Relaxed structures from a DFT study of W on Ta's site at the 1/2⟨111⟩ edge dislocation in Ta (Im-3m)

They can include metastable forms and reference structures, such as a clean host or a free molecule. Learned potentials proposed many of the starting structures, and made any amorphous part.

The defect in the perfect supercell (Ta215W), relaxed in PBEsol with the first 40 atoms held:
216
Lattice="22.7373 0 0 11.3687 20.8855 4.0194 0 0 8.0389" pbc="T T T"
Ta 14.211 0 0
Ta 15.158 0 2.68
Ta 15.158 9.283 2.68
Ta 9.474 13.924 2.68
Ta 12.316 13.924 2.68
Ta 15.158 13.924 2.68
Ta 18 13.924 2.68
Ta 14.211 2.321 4.019
Ta 14.211 6.962 4.019
Ta 14.211 11.603 4.019
Ta 22.737 16.244 4.019
Ta 25.58 16.244 4.019
Ta 28.422 16.244 4.019
Ta 13.263 0 5.359
Ta 13.263 9.283 5.359
Ta 10.421 13.924 5.359
Ta 13.263 13.924 5.359
Ta 16.106 13.924 5.359
Ta 18.948 13.924 5.359
Ta 24.632 18.565 5.359
Ta 27.474 18.565 5.359
Ta 12.316 11.603 6.699
Ta 15.158 11.603 6.699
Ta 20.843 16.244 6.699
Ta 23.685 16.244 6.699
Ta 26.527 16.244 6.699
Ta 29.369 16.244 6.699
Ta 14.211 9.283 8.039
Ta 11.369 13.924 8.039
Ta 14.211 13.924 8.039
Ta 17.053 13.924 8.039
Ta 25.58 18.565 8.039
Ta 13.263 11.603 9.379
Ta 16.106 11.603 9.379
Ta 21.79 16.244 9.379
Ta 24.632 16.244 9.379
Ta 27.474 16.244 9.379
Ta 30.316 16.244 9.379
Ta 23.685 18.565 10.719
Ta 26.527 18.565 10.719
Ta 0.003 0.003 0
Ta 8.524 0.001 0
Ta 17.054 0.001 0
Ta 19.898 0.002 0
Ta 4.744 2.312 1.347
Ta 7.577 2.322 1.337
Ta 10.419 2.321 1.339
Ta 13.263 2.321 1.339
Ta 16.107 2.321 1.34
Ta 18.952 2.324 1.339
Ta 21.797 2.324 1.339
Ta 1.908 2.357 1.322
Ta 4.744 6.969 1.345
Ta 13.263 6.961 1.339
Ta 16.107 6.962 1.34
Ta 18.951 6.96 1.34
Ta 21.797 6.958 1.339
Ta 3.775 4.641 2.643
Ta 0.95 0.01 2.677
Ta 3.787 0.004 2.681
Ta 6.63 0.001 2.68
Ta 9.474 0 2.68
Ta 12.316 0.001 2.679
Ta 18.002 0.002 2.679
Ta 20.845 0.001 2.678
Ta 6.625 4.641 2.674
Ta 9.471 4.641 2.676
Ta 12.314 4.641 2.679
Ta 15.159 4.642 2.679
Ta 18.004 4.642 2.681
Ta 20.848 4.641 2.679
Ta 23.681 4.641 2.698
Ta 6.63 9.281 2.68
Ta 9.473 9.282 2.68
Ta 12.316 9.282 2.68
Ta 18.002 9.281 2.679
Ta 20.845 9.281 2.678
Ta 23.688 9.272 2.677
Ta 26.526 9.278 2.68
Ta 20.842 13.924 2.679
Ta 23.685 13.922 2.679
Ta 26.527 13.921 2.679
Ta 29.368 13.923 2.68
Ta 2.842 2.328 4.019
Ta 5.681 2.323 4.02
Ta 8.522 2.322 4.018
Ta 11.366 2.321 4.019
Ta 17.055 2.322 4.019
Ta 19.899 2.322 4.02
Ta 22.74 2.323 4.019
Ta 5.681 6.959 4.019
Ta 8.522 6.96 4.018
Ta 11.366 6.961 4.019
Ta 17.055 6.962 4.019
Ta 19.9 6.961 4.02
Ta 22.74 6.96 4.018
Ta 25.579 6.954 4.019
Ta 8.525 11.602 4.02
Ta 11.368 11.602 4.02
Ta 17.054 11.603 4.019
Ta 19.897 11.602 4.019
Ta 22.738 11.602 4.018
Ta 25.58 11.599 4.019
Ta 28.422 11.602 4.021
Ta 11.369 16.246 4.019
Ta 14.21 16.247 4.019
Ta 17.052 16.246 4.02
Ta 19.895 16.245 4.019
Ta 31.264 16.245 4.02
Ta 4.74 4.642 5.34
Ta 1.896 0.004 5.358
Ta 4.733 0.01 5.362
Ta 7.576 0.001 5.361
Ta 10.42 0.001 5.359
Ta 16.106 0.001 5.359
Ta 18.948 0 5.359
Ta 21.791 0.001 5.358
Ta 7.573 4.641 5.359
Ta 10.417 4.641 5.358
Ta 13.263 4.641 5.359
Ta 16.107 4.642 5.359
Ta 18.95 4.641 5.363
Ta 21.796 4.642 5.364
Ta 24.646 4.641 5.395
Ta 7.577 9.281 5.36
Ta 10.419 9.281 5.36
Ta 16.106 9.282 5.359
Ta 18.948 9.283 5.359
Ta 21.791 9.281 5.358
Ta 24.634 9.278 5.357
Ta 27.471 9.273 5.361
Ta 7.579 13.924 5.359
Ta 21.791 13.923 5.358
Ta 24.633 13.921 5.359
Ta 27.474 13.922 5.359
Ta 10.422 18.566 5.359
Ta 13.264 18.571 5.359
Ta 16.105 18.569 5.36
Ta 18.948 18.564 5.36
Ta 21.79 18.565 5.359
Ta 30.317 18.566 5.359
Ta 6.624 2.324 6.7
Ta 9.47 2.323 6.699
Ta 12.314 2.321 6.698
Ta 15.158 2.321 6.699
Ta 18.002 2.321 6.7
Ta 20.844 2.322 6.701
Ta 23.677 2.313 6.692
Ta 3.775 2.357 6.717
Ta 3.775 6.925 6.717
Ta 6.624 6.958 6.699
Ta 9.47 6.959 6.699
Ta 12.314 6.962 6.698
Ta 15.158 6.961 6.699
Ta 18.002 6.962 6.7
Ta 20.843 6.96 6.701
Ta 23.677 6.97 6.691
Ta 6.63 11.601 6.699
Ta 9.473 11.602 6.699
Ta 18 11.603 6.699
Ta 20.843 11.604 6.698
Ta 23.686 11.599 6.698
Ta 26.527 11.598 6.699
Ta 9.474 16.244 6.699
Ta 12.316 16.246 6.699
Ta 15.158 16.247 6.699
Ta 18 16.245 6.7
Ta 2.842 0.009 8.039
Ta 5.681 0.003 8.038
Ta 11.368 0.001 8.038
W 2.841 4.641 8.038
Ta 5.641 4.64 8.036
Ta 8.515 4.641 8.037
Ta 11.366 4.641 8.038
Ta 14.211 4.641 8.039
Ta 17.056 4.642 8.039
Ta 19.906 4.641 8.04
Ta 22.78 4.641 8.041
Ta 5.682 9.279 8.037
Ta 8.524 9.28 8.039
Ta 11.367 9.281 8.039
Ta 17.054 9.282 8.04
Ta 19.898 9.281 8.038
Ta 22.74 9.279 8.04
Ta 25.58 9.273 8.038
Ta 8.527 13.923 8.039
Ta 19.895 13.923 8.039
Ta 22.738 13.922 8.038
Ta 25.58 13.921 8.039
Ta 28.421 13.922 8.04
Ta 11.369 18.566 8.037
Ta 14.21 18.569 8.039
Ta 17.052 18.566 8.041
Ta 19.894 18.566 8.039
Ta 22.737 18.565 8.039
Ta 28.422 18.566 8.039
Ta 31.265 18.566 8.039
Ta 24.646 6.926 9.36
Ta 7.577 6.96 9.376
Ta 10.419 6.961 9.378
Ta 7.579 11.603 9.379
Ta 10.421 11.603 9.379
Ta 18.949 11.602 9.379
Ta 21.792 11.601 9.378
Ta 24.632 11.597 9.379
Ta 27.474 11.599 9.379
Ta 10.422 16.245 9.378
Ta 13.264 16.246 9.379
Ta 16.105 16.246 9.379
Ta 18.948 16.244 9.379
Ta 12.316 18.569 10.718
Ta 15.157 18.571 10.718
Ta 17.999 18.567 10.719
Ta 20.841 18.566 10.718
Ta 29.369 18.565 10.719
Ta 32.211 18.564 10.718
